Relaxed structures from a DFT study of the aqueous equilibrium [Ti(OH)3(H2O)3] ⇌ [Ti(OH)4(H2O)2]⁻ + H⁺

They can include metastable forms and fragments. Learned potentials proposed many of the starting structures.

A dissolved species (7 H, 5 O and 1 Ti atoms, doublet), relaxed in B3LYP-D4 in a continuum of water:
13
pbc="F F F"
Ti -0.001 0.025 0.048
O 0.112 -0.841 -1.68
O -1.758 1.019 -0.761
O -0.891 -0.691 1.55
O 0.869 1.757 0.198
O 1.943 -0.813 0.545
H 0.922 -1.332 -1.883
H -2.46 0.472 -1.149
H -2.208 1.689 -0.22
H -1.346 -1.545 1.566
H 0.368 2.532 -0.095
H 2.388 -0.497 1.348
H 2.06 -1.776 0.534

A dissolved species (9 H, 6 O and 1 Ti atoms, doublet), relaxed in B3LYP-D4 in a continuum of water:
16
pbc="F F F"
Ti 0.366 0.08 -0.113
O 1.346 1.225 1.475
O -0.632 -1.104 -1.783
O -0.945 1.47 -0.519
O -1.375 -0.392 1.443
O 1.031 -1.62 0.526
O 1.847 0.63 -1.266
H -1.647 -1.322 1.496
H -0.626 2.211 -1.054
H 0.5 -2.28 0.991
H 1.813 0.336 -2.189
H 0.795 1.603 2.18
H -0.7 -2.056 -1.607
H 1.943 1.937 1.193
H -1.536 -0.813 -1.983
H -2.181 0.095 1.209

A dissolved species (7 H, 5 O and 1 Ti atoms, doublet), relaxed in B3LYP-D4 in a continuum of water:
13
pbc="F F F"
Ti 0.031 -0.088 0.064
O -0.383 0.278 -1.805
O 1.658 0.697 0.731
O 1.149 -1.784 -0.673
O -1.122 -1.203 1.084
O -1.04 1.697 0.651
H -0.937 1.048 -1.999
H 1.641 1.604 1.072
H 1.918 -2.126 -0.189
H 1.389 -1.801 -1.614
H -1.261 -2.135 0.862
H -1.888 1.9 0.224
H -1.152 1.912 1.592

A dissolved species (7 H, 5 O and 1 Ti atoms, doublet), relaxed in B3LYP-D4 in a continuum of water:
13
pbc="F F F"
Ti -0.048 -0.024 0.222
O -0.525 0.097 2.042
O 2.02 -0.552 0.622
O -0.146 -1.747 -0.674
O -2.036 0.488 -0.496
O 0.538 1.473 -0.859
H -0.68 0.927 2.517
H 2.725 0.085 0.421
H 2.334 -1.411 0.298
H -0.962 -1.949 -1.157
H -2.608 -0.216 -0.843
H -2.103 1.223 -1.127
H 1.491 1.605 -0.965

A dissolved species (5 H, 4 O and 1 Ti atoms, doublet), relaxed in B3LYP-D4 in a continuum of water:
10
pbc="F F F"
Ti -0.411 0.05 0.237
O -1.187 1.719 0.594
O -1.527 -1.445 0.425
O 0.651 0.039 -1.557
O 1.272 -0.184 1.151
H -0.699 2.552 0.686
H -1.233 -2.368 0.427
H 0.28 0.036 -2.454
H 1.599 -0.16 -1.627
H 1.255 -0.239 2.118

A dissolved species (7 H, 5 O and 1 Ti atoms, doublet), relaxed in B3LYP-D4 in a continuum of water:
13
pbc="F F F"
Ti -0.048 -0.127 0.012
O -2.135 0.306 -0.41
O 0.186 -0.106 -1.919
O 2.107 -0.267 0.253
O 0.134 1.576 0.919
O -0.418 -1.763 0.874
H 2.573 -1.041 -0.101
H -2.58 1.028 0.063
H 1.094 -0.152 -2.252
H -0.364 -1.907 1.83
H -0.641 2.157 0.94
H 2.485 -0.104 1.132
H -2.393 0.398 -1.342

A dissolved species (9 H, 6 O and 1 Ti atoms, doublet), relaxed in B3LYP-D4 in a continuum of water:
16
pbc="F F F"
Ti -0.356 -0.084 -0.116
O -1.009 -1.859 0.999
O 0.702 -1.09 -1.384
O 0.264 1.789 -1.238
O -0.73 1.118 1.379
O -2.1 -0.129 -1
O 1.671 -0.169 1.135
H -1.588 -2.483 0.532
H -0.332 -2.4 1.435
H 1.663 -1.182 -1.35
H 0.872 1.625 -1.977
H 0.704 2.455 -0.684
H -1.66 1.351 1.509
H -2.285 0.578 -1.636
H 2.487 -0.079 0.618
H 1.696 0.558 1.778

A dissolved species with 12 outer waters (33 H, 18 O and 1 Ti atoms, doublet), relaxed in B3LYP-D4 in a continuum of water:
52
pbc="F F F"
Ti 0.374 -0.122 0.341
O 0.938 1.441 1.633
O -0.198 -1.855 -1.044
O -0.965 0.954 -0.641
O -1.424 -0.461 1.85
O 1.193 -1.523 1.507
O 1.916 0.206 -0.84
H -1.848 -1.356 1.785
H -0.636 1.694 -1.197
H 1.002 -1.433 2.453
H 2 -0.408 -1.585
H 0.251 2.045 2.022
H -0.248 -2.707 -0.557
H 1.776 1.969 1.501
H -1.084 -1.685 -1.442
H -2.135 0.193 1.703
O 5.001 0.775 1.726
H 5.782 0.808 1.153
H 4.591 -0.112 1.552
O -2.493 -2.948 1.647
H -3.05 -2.876 0.834
H -1.677 -3.417 1.369
O -2.538 -0.757 -1.935
H -2.612 -0.546 -2.893
H -2.032 -0.009 -1.508
O -0.028 3.161 -2.138
H 0.943 3.048 -1.988
H -0.149 3.041 -3.092
O -2.821 1.803 0.996
H -3.657 2.051 0.577
H -2.181 1.55 0.261
O -2.721 -0.147 -4.642
H -3.635 -0.105 -4.964
H -2.297 -0.816 -5.204
O 3.197 2.791 1.226
H 3.111 2.856 0.247
H 3.877 2.088 1.377
O -1.004 3.062 2.582
H -1.211 2.88 3.512
H -1.771 2.704 2.072
O 2.577 2.63 -1.466
H 3.265 2.638 -2.148
H 2.371 1.652 -1.28
O 3.849 -1.655 1.267
H 4.145 -2.312 1.913
H 2.854 -1.617 1.368
O 0.03 -3.821 0.859
H 0.607 -4.599 0.86
H 0.577 -3.048 1.187
O -4.076 -2.528 -0.57
H -3.555 -1.877 -1.103
H -4.179 -3.301 -1.145

A dissolved species with 12 outer waters (33 H, 18 O and 1 Ti atoms, doublet), relaxed in B3LYP-D4 in a continuum of water:
52
pbc="F F F"
Ti -0.036 -0.01 -0.879
O 1.204 0.917 0.584
O -1.175 -1.012 -2.525
O -1.122 1.602 -1.258
O -1.773 -0.213 0.8
O 0.46 -1.812 -0.241
O 1.447 0.23 -2.163
H -1.793 -1.101 1.23
H -0.974 2.005 -2.127
H -0.171 -2.284 0.331
H 1.325 -0.192 -3.027
H 1.048 0.877 1.568
H -0.742 -1.873 -2.722
H 1.548 1.827 0.399
H -2.132 -1.211 -2.36
H -2.647 -0.039 0.396
O -0.818 3.617 0.541
H -0.968 2.898 -0.128
H 0.152 3.737 0.513
O 2.136 2.766 -2.575
H 3.02 2.772 -2.969
H 1.905 1.798 -2.453
O 3.822 -0.55 -1.017
H 3.537 -1.033 -0.217
H 2.973 -0.272 -1.443
O 0.919 -1.902 3.369
H 1.231 -2.36 4.164
H 1.631 -2.017 2.688
O 2.634 -2.056 1.221
H 1.827 -1.993 0.621
H 2.972 -2.957 1.102
O -1.653 1.92 2.596
H -1.342 2.611 1.963
H -1.78 1.138 2.014
O 0.825 0.878 3.236
H 0.756 -0.088 3.409
H -0.097 1.225 3.187
O -3.835 -1.374 -2.096
H -3.946 -0.514 -1.624
H -4.017 -2.053 -1.429
O 1.988 3.45 0.021
H 2.13 3.303 -0.954
H 2.84 3.744 0.378
O -3.673 1.011 -0.816
H -2.766 1.37 -1.043
H -4.229 1.766 -0.576
O 0.475 -3.247 -2.524
H 0.062 -4.111 -2.374
H 0.558 -2.836 -1.621
O -1.29 -2.627 1.923
H -0.559 -2.458 2.567
H -1.886 -3.266 2.34

A dissolved species with 12 outer waters (33 H, 18 O and 1 Ti atoms, doublet), relaxed in B3LYP-D4 in a continuum of water:
52
pbc="F F F"
Ti 0.106 0.286 0.684
O 0.78 1.855 2.019
O -0.671 -1.244 -0.813
O -1.185 1.524 -0.178
O -1.683 -0.117 2.175
O 0.857 -1.176 1.706
O 1.685 0.678 -0.477
H -1.948 -1.069 2.192
H -0.821 2.365 -0.53
H 0.337 -1.689 2.34
H 1.597 0.362 -1.394
H 0.058 2.384 2.455
H -0.773 -2.185 -0.516
H 1.36 2.495 1.549
H -1.532 -0.949 -1.202
H -2.478 0.42 2.002
O 0.87 -0.652 -2.99
H 1.363 -1.392 -3.376
H 0.356 -1.035 -2.238
O 2.232 3.169 0.071
H 3.161 3.426 -0.02
H 2.152 2.221 -0.262
O -0.101 3.998 -1.109
H -0.493 4.722 -0.598
H 0.788 3.855 -0.705
O -0.784 -3.797 0.032
H -1.307 -4.409 -0.507
H 0.165 -4.088 -0.068
O -3.12 2.156 1.46
H -2.44 1.979 0.736
H -3.896 2.543 1.031
O -1.304 0.458 -4.287
H -0.486 0.027 -3.939
H -1.6 -0.112 -5.012
O 1.815 -4.464 -0.274
H 2.047 -4.409 -1.213
H 2.345 -3.744 0.169
O -1.261 3.186 3.174
H -2.023 2.941 2.594
H -1.187 4.15 3.106
O -2.052 -2.808 2.289
H -2.945 -3.184 2.306
H -1.612 -3.221 1.509
O -2.741 0.161 -1.882
H -2.24 0.794 -1.298
H -2.337 0.28 -2.771
O 4.177 -0.214 -0.01
H 3.259 0.146 -0.176
H 4.599 -0.236 -0.881
O 3.073 -2.525 1.108
H 3.596 -1.832 0.646
H 2.244 -2.033 1.373

A dissolved species with 12 outer waters (33 H, 18 O and 1 Ti atoms, doublet), relaxed in B3LYP-D4 in a continuum of water:
52
pbc="F F F"
Ti -0.124 -0.134 -0.894
O 0.273 1.089 0.861
O -0.501 -1.615 -2.589
O -1.4 1.135 -1.723
O -2.094 -0.882 0.022
O 0.744 -1.666 -0.006
O 1.489 0.671 -1.758
H -2.15 -1.65 0.642
H -1.003 1.93 -2.118
H 0.747 -1.673 0.963
H 1.819 0.243 -2.563
H -0.355 1.816 1.126
H -0.707 -2.485 -2.178
H 1.179 1.495 0.79
H -1.319 -1.326 -3.062
H -2.669 -0.158 0.345
O 1.188 -0.619 2.933
H 2.118 -0.633 2.612
H 0.741 0.005 2.322
O 3.34 -2.101 -0.411
H 2.349 -1.982 -0.326
H 3.494 -3.049 -0.283
O -1.362 3.114 1.479
H -1.247 3.52 2.351
H -1.041 3.783 0.815
O 3.715 -0.501 1.748
H 3.708 -1.154 0.999
H 4.574 -0.597 2.184
O -2.142 -3.148 1.497
H -2.957 -3.36 1.976
H -1.426 -3.116 2.184
O -0.074 -3.016 3.262
H 0.387 -2.143 3.182
H -0.326 -3.088 4.195
O 2.826 1.752 0.313
H 3.246 1.024 0.822
H 2.536 1.334 -0.539
O 0.726 3.159 -2.338
H 1.104 2.251 -2.15
H 1.301 3.56 -3.005
O -2.656 -0.27 -3.622
H -3.514 -0.572 -3.287
H -2.304 0.347 -2.92
O -0.574 -3.838 -0.866
H 0.006 -3.122 -0.489
H -1.318 -3.847 -0.236
O -3.33 1.636 0.109
H -2.691 1.543 -0.645
H -2.827 2.187 0.742
O -0.407 4.75 -0.437
H 0.022 4.177 -1.123
H -1.109 5.222 -0.909

A dissolved species with 12 outer waters (33 H, 18 O and 1 Ti atoms, doublet), relaxed in B3LYP-D4 in a continuum of water:
52
pbc="F F F"
Ti -0.017 0.75 -0.83
O 0.945 1.565 0.927
O -0.953 -0.029 -2.651
O -0.923 2.486 -1.104
O -2.067 0.346 0.449
O 0.317 -1.107 -0.283
O 1.641 1.177 -1.839
H -1.794 -0.082 1.292
H -0.296 3.186 -1.358
H -0.393 -1.782 -0.272
H 1.611 0.96 -2.784
H 0.394 1.781 1.716
H -0.355 -0.651 -3.142
H 1.801 1.187 1.251
H -1.769 -0.54 -2.415
H -2.434 1.218 0.71
O 2.231 -2.329 -1.635
H 1.509 -1.906 -1.076
H 2.278 -3.254 -1.353
O -1.144 -0.544 2.965
H -0.226 -0.863 2.774
H -1.058 0.418 3.144
O 1.279 -1.552 2.177
H 0.963 -1.415 1.24
H 2.038 -0.939 2.241
O -2.747 -2.699 2.331
H -2.282 -1.88 2.618
H -3.679 -2.446 2.256
O 1.687 3.89 -1.834
H 2.059 4.172 -0.985
H 1.756 2.897 -1.822
O -0.799 2.215 2.948
H -1.454 2.652 2.35
H -0.564 2.869 3.624
O 3.275 0.395 1.666
H 3.977 0.919 2.079
H 3.583 0.189 0.738
O 3.804 -0.098 -0.915
H 3.043 0.447 -1.269
H 3.5 -1.01 -1.103
O -3.138 -1.251 -1.554
H -2.723 -2.077 -1.223
H -2.963 -0.63 -0.812
O -2.426 3.034 0.942
H -1.86 2.974 0.104
H -3.145 3.657 0.767
O -1.671 -3.136 -0.143
H -2.071 -3.059 0.76
H -1.434 -4.068 -0.254
O 0.842 -1.634 -3.908
H 1.382 -1.991 -3.16
H 0.469 -2.412 -4.348

A dissolved species with 12 outer waters (33 H, 18 O and 1 Ti atoms, doublet), relaxed in B3LYP-D4 in a continuum of water:
52
pbc="F F F"
Ti 0.132 0.034 -0.936
O 0.405 0.844 0.982
O -0.264 -0.702 -3.056
O -1.307 1.368 -1.324
O -1.77 -1.192 -0.189
O 1.018 -1.669 -0.55
O 1.67 1.101 -1.608
H -1.49 -1.871 0.469
H -0.96 2.27 -1.439
H 0.596 -2.259 0.106
H 1.856 0.994 -2.554
H -0.308 0.845 1.666
H 0.014 -1.643 -3.161
H 1.197 1.308 1.355
H -1.222 -0.644 -3.255
H -2.379 -0.583 0.271
O -2.944 0.245 -3.051
H -3.133 0.802 -3.821
H -2.365 0.799 -2.446
O 2.622 1.975 2.014
H 2.622 2.926 2.2
H 3.215 1.84 1.23
O 3.437 -1.429 0.661
H 3.766 -0.558 0.353
H 2.571 -1.532 0.184
O 2.591 -0.63 3.174
H 2.897 -1 2.308
H 2.602 0.334 3.01
O -3.226 1.175 0.544
H -2.531 1.365 -0.147
H -3.99 0.828 0.032
O 0.966 -3.124 -2.807
H 0.422 -3.912 -2.657
H 1.055 -2.692 -1.912
O -5.078 0.13 -1.287
H -4.373 0.107 -1.98
H -5.291 -0.8 -1.117
O 0.708 3.649 -1.436
H 1.13 2.752 -1.477
H 0.781 3.91 -0.506
O -0.02 -1.426 3.581
H -0.6 -0.674 3.348
H 0.905 -1.103 3.435
O -1.671 0.745 2.736
H -1.757 1.508 3.327
H -2.364 0.864 2.04
O 3.891 1.208 -0.22
H 4.598 1.646 -0.716
H 3.078 1.2 -0.818
O -0.537 -2.976 1.449
H -0.826 -3.865 1.7
H -0.341 -2.488 2.296

A dissolved species (6 H, 5 O and 1 Ti atoms, charge -1, doublet), relaxed in B3LYP-D4 in a continuum of water:
12
pbc="F F F"
Ti 0.09 -0.279 -0.115
O 0.291 -2.233 -0.39
O 1.081 0.234 -1.707
O 1.077 -0.307 1.596
O -0.025 1.948 0.344
O -1.85 -0.256 0.045
H 1.152 1.18 -1.898
H -0.771 2.447 -0.024
H -2.286 -1.113 0.161
H 1.405 -1.179 1.862
H -0.153 -2.609 -1.164
H -0.01 2.169 1.289

A dissolved species (4 H, 4 O and 1 Ti atoms, charge -1, doublet), relaxed in B3LYP-D4 in a continuum of water:
9
pbc="F F F"
Ti -0.177 0.033 -0.065
O -0.62 1.886 -0.376
O 0.222 -0.757 -1.788
O 1.288 -0.001 1.198
O -1.611 -1.003 0.708
H 0.071 2.471 -0.725
H 1.143 0.396 2.071
H 1.111 -1.098 -1.964
H -1.428 -1.927 0.941

A dissolved species (8 H, 6 O and 1 Ti atoms, charge -1, doublet), relaxed in B3LYP-D4 in a continuum of water:
15
pbc="F F F"
Ti 0.489 0.165 -0.503
O 1.869 1.592 -0.713
O -1.079 1.232 -1.039
O -0.046 1.079 1.652
O 1.001 -0.59 -2.278
O -1.199 -1.533 -0.325
O 1.482 -1.109 0.625
H 1.92 2.214 0.027
H -1.932 1.092 -0.607
H -0.212 0.415 2.34
H -0.855 1.613 1.618
H 0.499 -1.374 -2.541
H -2.072 -1.198 -0.067
H -0.975 -2.197 0.346
H 1.108 -1.401 1.467

A dissolved species (6 H, 5 O and 1 Ti atoms, charge -1, doublet), relaxed in B3LYP-D4 in a continuum of water:
12
pbc="F F F"
Ti 0.113 0.138 -0.032
O -1.407 0.739 -1.141
O 1.054 -1.461 -0.603
O 0.162 0.809 1.797
O -1.45 -1.293 0.81
O 1.344 1.473 -0.828
H 0.581 1.672 1.929
H -2.028 -1.713 0.153
H 1.741 -1.349 -1.276
H -1.207 1.476 -1.738
H 2.231 1.524 -0.443
H -1.133 -2.017 1.372

A dissolved species (6 H, 5 O and 1 Ti atoms, charge -1, doublet), relaxed in B3LYP-D4 in a continuum of water:
12
pbc="F F F"
Ti -0.063 -0.19 0.243
O -0.248 1.194 -1.557
O -0.096 1.523 1.224
O 0.059 -1.271 1.901
O 1.666 -0.686 -0.5
O -1.773 -0.923 -0.325
H 2.284 -1.132 0.096
H -0.072 1.44 2.189
H -2.133 -0.608 -1.167
H 0.219 2.04 -1.469
H 0.137 -2.229 1.787
H 0.021 0.842 -2.421

A dissolved species (4 H, 4 O and 1 Ti atoms, charge -1, doublet), relaxed in B3LYP-D4 in a continuum of water:
9
pbc="F F F"
Ti 0.003 0.003 -0.003
O 0.35 0.367 -1.869
O -0.271 -1.884 0.313
O -1.602 0.945 0.518
O 1.531 0.581 1.03
H 0.481 1.29 -2.137
H -2.432 0.71 0.074
H -0.448 -2.174 1.221
H 2.388 0.162 0.852

A dissolved species (4 H, 4 O and 1 Ti atoms, charge -1, doublet), relaxed in B3LYP-D4 in a continuum of water:
9
pbc="F F F"
Ti 0.071 0.238 0.21
O -0.687 -1.464 0.756
O 0.359 0.363 -1.707
O -1.207 1.595 0.697
O 1.802 0.407 1.04
H -1.068 -2.036 0.074
H 0.325 -0.452 -2.229
H -2.046 1.656 0.214
H 2.451 -0.307 0.946

A dissolved species (4 H, 4 O and 1 Ti atoms, charge -1, doublet), relaxed in B3LYP-D4 in a continuum of water:
9
pbc="F F F"
Ti -0.181 0.268 -0.039
O -0.454 1.115 -1.747
O 1.734 0.265 0.291
O -1.081 1.142 1.422
O -0.853 -1.555 -0.108
H -0.225 0.645 -2.564
H 2.225 -0.55 0.107
H -0.848 0.918 2.336
H -0.316 -2.25 0.301

A dissolved species (6 H, 5 O and 1 Ti atoms, charge -1, doublet), relaxed in B3LYP-D4 in a continuum of water:
12
pbc="F F F"
Ti -0.299 0.307 0.068
O -1.497 1.88 0.212
O 0.123 0.599 -1.811
O 1.017 1.027 1.353
O 1.169 -1.431 0.028
O -1.587 -0.958 0.795
H -2.302 1.859 -0.327
H 0.673 -0.071 -2.242
H 0.786 1.893 1.721
H 1.151 -2.028 -0.736
H 2.102 -1.185 0.139
H -1.335 -1.893 0.802

A dissolved species (4 H, 4 O and 1 Ti atoms, charge -1, doublet), relaxed in B3LYP-D4 in a continuum of water:
9
pbc="F F F"
Ti 0.074 0.332 0.074
O -1.653 -0.321 -0.535
O 0.739 1.55 -1.259
O 1.367 -1.113 0.217
O -0.193 1.066 1.832
H 0.82 1.262 -2.181
H -0.483 0.494 2.56
H -1.763 -1.279 -0.627
H 1.093 -1.992 -0.082

A dissolved species with 12 outer waters (30 H, 17 O and 1 Ti atoms, charge -1, doublet), relaxed in B3LYP-D4 in a continuum of water:
48
pbc="F F F"
Ti 0.247 -0.039 0.3
O 0.078 -2.01 -0.169
O 0.509 0.359 -1.628
O 1.738 -0.18 1.463
O 0.25 2.13 0.676
O -1.635 -0.04 0.956
H 0.677 1.274 -1.925
H -0.307 2.674 0.069
H -2.068 -0.904 0.889
H 2.286 -0.995 1.517
H 0.629 -2.244 -0.932
H -0.005 2.416 1.588
O 1.624 1.058 3.893
H 1.689 0.599 3.017
H 0.903 1.706 3.761
O -3.023 1.322 -0.975
H -2.72 0.79 -1.749
H -2.574 0.862 -0.218
O 3.24 -2.561 1.546
H 2.425 -3.112 1.591
H 3.494 -2.549 0.593
O -1.408 3.445 -1.062
H -1.866 4.261 -0.811
H -2.094 2.717 -1.066
O -1.822 -0.332 -2.867
H -0.945 -0.085 -2.466
H -2.054 -1.169 -2.405
O 3.985 -2.336 -1.118
H 3.224 -2.088 -1.703
H 4.343 -3.15 -1.502
O -2.733 1.322 2.928
H -2.347 0.792 2.164
H -3.488 1.797 2.552
O 0.796 3.063 -2.648
H -0.038 3.303 -2.183
H 0.561 3.041 -3.588
O 1.838 -1.653 -2.644
H 1.365 -0.813 -2.346
H 1.946 -1.58 -3.603
O -0.508 2.793 3.216
H -1.397 2.343 3.198
H -0.673 3.721 3.438
O -2.3 -2.559 -1.221
H -1.405 -2.399 -0.791
H -2.239 -3.441 -1.614
O 0.74 -3.772 1.66
H 0.43 -3.126 0.949
H 0.636 -4.652 1.269

A dissolved species with 12 outer waters (30 H, 17 O and 1 Ti atoms, charge -1, doublet), relaxed in B3LYP-D4 in a continuum of water:
48
pbc="F F F"
Ti 0.198 -0.556 -0.289
O 0.85 -2.431 -0.574
O 0.222 -0.019 -2.136
O 1.538 -0.183 1.116
O -0.466 1.529 0.27
O -1.594 -1.201 0.263
H -0.05 0.881 -2.403
H -1.298 1.891 -0.129
H -1.711 -2.157 0.114
H 1.916 -0.998 1.494
H 1.633 -2.555 -1.146
H -0.519 1.631 1.244
O -0.426 2.713 -2.858
H -1.228 2.689 -2.296
H 0.293 2.984 -2.248
O 0.134 1.168 2.942
H 0.791 0.663 2.383
H 0.645 1.782 3.49
O 1.475 3.214 -0.767
H 2.273 2.651 -0.678
H 0.791 2.683 -0.3
O -2.63 2.396 -1.088
H -3.135 3.143 -0.734
H -3.17 1.577 -0.89
O -1.203 -4.075 -0.522
H -1.075 -4.656 0.242
H -0.361 -3.529 -0.577
O -2.13 -0.511 2.812
H -1.396 0.1 3.026
H -1.926 -0.809 1.881
O 1.984 -3.024 1.787
H 2.841 -3.433 1.598
H 1.554 -2.9 0.893
O 3.402 1.23 -0.221
H 4.227 1.315 0.278
H 2.781 0.695 0.352
O 2.889 0.018 -2.69
H 3.213 0.451 -1.87
H 1.902 0.012 -2.564
O -4.502 0.71 2.284
H -4.425 1.66 2.453
H -3.625 0.327 2.556
O 3.196 -2.66 -2.267
H 3.98 -2.798 -1.715
H 3.172 -1.682 -2.436
O -3.833 0.119 -0.392
H -4.189 0.348 0.496
H -3.005 -0.402 -0.183

A dissolved species with 12 outer waters (30 H, 17 O and 1 Ti atoms, charge -1, doublet), relaxed in B3LYP-D4 in a continuum of water:
48
pbc="F F F"
Ti 0.216 0.515 -0.682
O 0.551 -1.454 -0.887
O 0.691 0.979 -2.483
O 1.694 0.641 0.65
O -0.124 2.667 -0.207
O -1.643 0.29 -0.067
H 1.076 1.867 -2.633
H -1.077 2.895 -0.307
H -2.058 -0.593 -0.118
H 2.208 -0.176 0.767
H 0.023 -1.9 -1.574
H 0.102 2.823 0.738
O 2.152 3.444 -2.603
H 1.561 4.178 -2.378
H 2.572 3.188 -1.743
O 3.324 2.557 -0.277
H 2.731 1.843 0.1
H 3.38 3.23 0.418
O 2.983 -2.101 0.032
H 2.789 -2.836 0.649
H 2.104 -1.92 -0.399
O -1.725 0.923 2.52
H -1.768 0.706 1.541
H -2.635 1.076 2.812
O -1.369 0.033 -3.923
H -1.118 -0.053 -4.854
H -0.575 0.435 -3.471
O -2.66 -2.382 -0.177
H -1.933 -2.688 0.421
H -3.486 -2.707 0.209
O -2.862 2.59 -0.606
H -3.411 2.855 0.146
H -2.569 1.657 -0.404
O -1.501 -2.509 -2.761
H -2.03 -2.452 -1.939
H -1.524 -1.608 -3.16
O -0.332 -2.857 1.196
H -0.331 -2.256 1.981
H 0.043 -2.304 0.446
O -0.273 -1.204 3.412
H 0.63 -0.86 3.495
H -0.818 -0.419 3.156
O 0.69 2.383 2.443
H -0.174 1.968 2.647
H 1.168 1.677 1.932
O 2.002 -4.222 1.708
H 1.114 -3.8 1.58
H 2.191 -4.121 2.652

A dissolved species with 12 outer waters (30 H, 17 O and 1 Ti atoms, charge -1, doublet), relaxed in B3LYP-D4 in a continuum of water:
48
pbc="F F F"
Ti 0.271 -0.795 0.028
O 0.731 -2.698 -0.525
O 0.92 -0.078 -1.681
O 1.678 -0.744 1.401
O -0.206 1.226 0.657
O -1.569 -1.271 0.492
H 1.312 0.82 -1.651
H -0.959 1.749 0.255
H -1.743 -2.233 0.476
H 2.238 -1.541 1.431
H 0.839 -2.797 -1.486
H -0.222 1.399 1.609
O 2.889 -3.39 0.83
H 2.626 -4.082 1.454
H 2.068 -3.209 0.279
O -1.319 -4.155 0.327
H -1.751 -4.566 -0.436
H -0.507 -3.698 -0.046
O -3.203 0.038 -1.152
H -4.093 -0.341 -1.158
H -2.661 -0.511 -0.513
O -2.238 2.525 -0.456
H -1.867 2.849 -1.311
H -2.741 1.715 -0.704
O -1.083 3.09 -2.914
H -1.163 2.125 -3.135
H -1.642 3.546 -3.561
O 1.592 -2.016 -3.377
H 0.921 -1.985 -4.074
H 1.387 -1.23 -2.795
O 3.015 1.616 1.203
H 2.587 0.72 1.258
H 2.557 2.123 1.91
O -1.29 0.385 -3.206
H -0.478 0.178 -2.671
H -2.031 0.214 -2.586
O -2.132 -0.292 2.95
H -1.964 -0.648 2.034
H -2.616 0.535 2.81
O 0.542 0.204 3.66
H -0.417 0.057 3.489
H 0.995 -0.208 2.875
O 2.219 2.445 -1.295
H 2.496 2.205 -0.373
H 1.514 3.1 -1.179
O 1.46 2.746 3.281
H 1.089 1.853 3.506
H 1.947 3.025 4.071

A dissolved species with 12 outer waters (32 H, 18 O and 1 Ti atoms, charge -1, doublet), relaxed in B3LYP-D4 in a continuum of water:
51
pbc="F F F"
Ti -0.067 -0.328 -0.546
O 0.746 -1.941 0.349
O 1.206 1.071 0.117
O 1.018 -0.552 -2.219
O -1.686 -1.914 -1.282
O -1.398 0.973 -1.156
O -1.232 -0.373 1.53
H 1.371 -2.443 -0.194
H 1.09 1.211 1.07
H 0.564 -1.057 -2.918
H -2.608 -1.584 -1.1
H -1.587 -2.726 -0.761
H -2.26 0.677 -1.479
H -1.312 -1.311 1.819
H -2.148 -0.004 1.525
O 0.608 0.908 3.133
H 1.358 0.29 2.972
H -0.14 0.464 2.669
O 1.268 3.673 -0.305
H 2.198 3.943 -0.325
H 1.288 2.669 -0.258
O 3.774 0.306 0.098
H 3.751 -0.475 -0.496
H 2.834 0.642 0.064
O -0.032 3.524 2.185
H 0.28 2.667 2.547
H 0.515 3.67 1.38
O -0.987 -3.09 1.934
H -0.237 -2.799 1.331
H -0.566 -3.342 2.769
O -2.239 2.889 0.531
H -1.846 2.239 -0.117
H -1.511 3.096 1.16
O -4.089 -0.8 -0.831
H -4.862 -1.373 -0.718
H -4.049 -0.243 -0.018
O 2.461 -1.053 2.302
H 3.094 -0.582 1.72
H 1.806 -1.411 1.646
O -0.845 -2.107 -3.915
H -0.564 -3.018 -4.09
H -1.231 -2.133 -3.009
O 2.697 1.404 -2.942
H 2.044 0.685 -2.707
H 3.28 1.443 -2.168
O 3.251 -1.874 -1.626
H 3.78 -1.956 -2.433
H 2.414 -1.396 -1.908
O -3.689 0.807 1.369
H -3.265 1.685 1.153
H -4.249 0.946 2.147

A dissolved species with 12 outer waters (32 H, 18 O and 1 Ti atoms, charge -1, doublet), relaxed in B3LYP-D4 in a continuum of water:
51
pbc="F F F"
Ti 0.535 -1.087 0.378
O 1.23 -2.915 0.642
O 1.721 -0.056 1.595
O 1.715 -0.653 -1.202
O -1.047 -2.386 -0.971
O -0.818 0.319 -0.013
O -0.774 -1.587 2.23
H 2.155 -3.05 0.38
H 1.483 -0.144 2.53
H 1.352 -0.968 -2.047
H -1.994 -2.113 -0.882
H -1.004 -3.314 -0.697
H -1.193 0.382 -0.913
H -0.905 -2.561 2.278
H -1.66 -1.17 2.167
O 4.572 3.318 2.263
H 3.735 3.024 1.817
H 4.464 4.273 2.383
O -0.504 2.81 0.745
H -0.618 1.848 0.469
H 0.444 2.854 1.004
O 3.895 -2.147 -0.72
H 4.104 -2.623 -1.536
H 3.109 -1.571 -0.951
O -3.594 -1.372 -0.8
H -4.392 -1.92 -0.828
H -3.619 -0.885 0.056
O -2.632 2.64 2.518
H -1.851 2.793 1.932
H -3.265 3.332 2.276
O 2.282 2.458 1.059
H 2.389 2.389 0.079
H 2.099 1.501 1.32
O 2.311 1.926 -1.669
H 2.07 0.967 -1.513
H 1.465 2.381 -1.865
O -2.936 0.007 1.486
H -2.139 0.178 0.894
H -3.069 0.874 1.925
O -0.201 -1.477 -3.401
H -0.495 -1.98 -2.606
H -0.307 -2.084 -4.149
O -2.185 0.37 -2.577
H -1.542 -0.227 -3.016
H -2.803 -0.234 -2.119
O -0.438 -4.332 2.082
H -1.022 -4.823 1.485
H 0.27 -3.933 1.493
O -0.134 3.371 -1.946
H 0.066 4.309 -2.083
H -0.326 3.29 -0.979
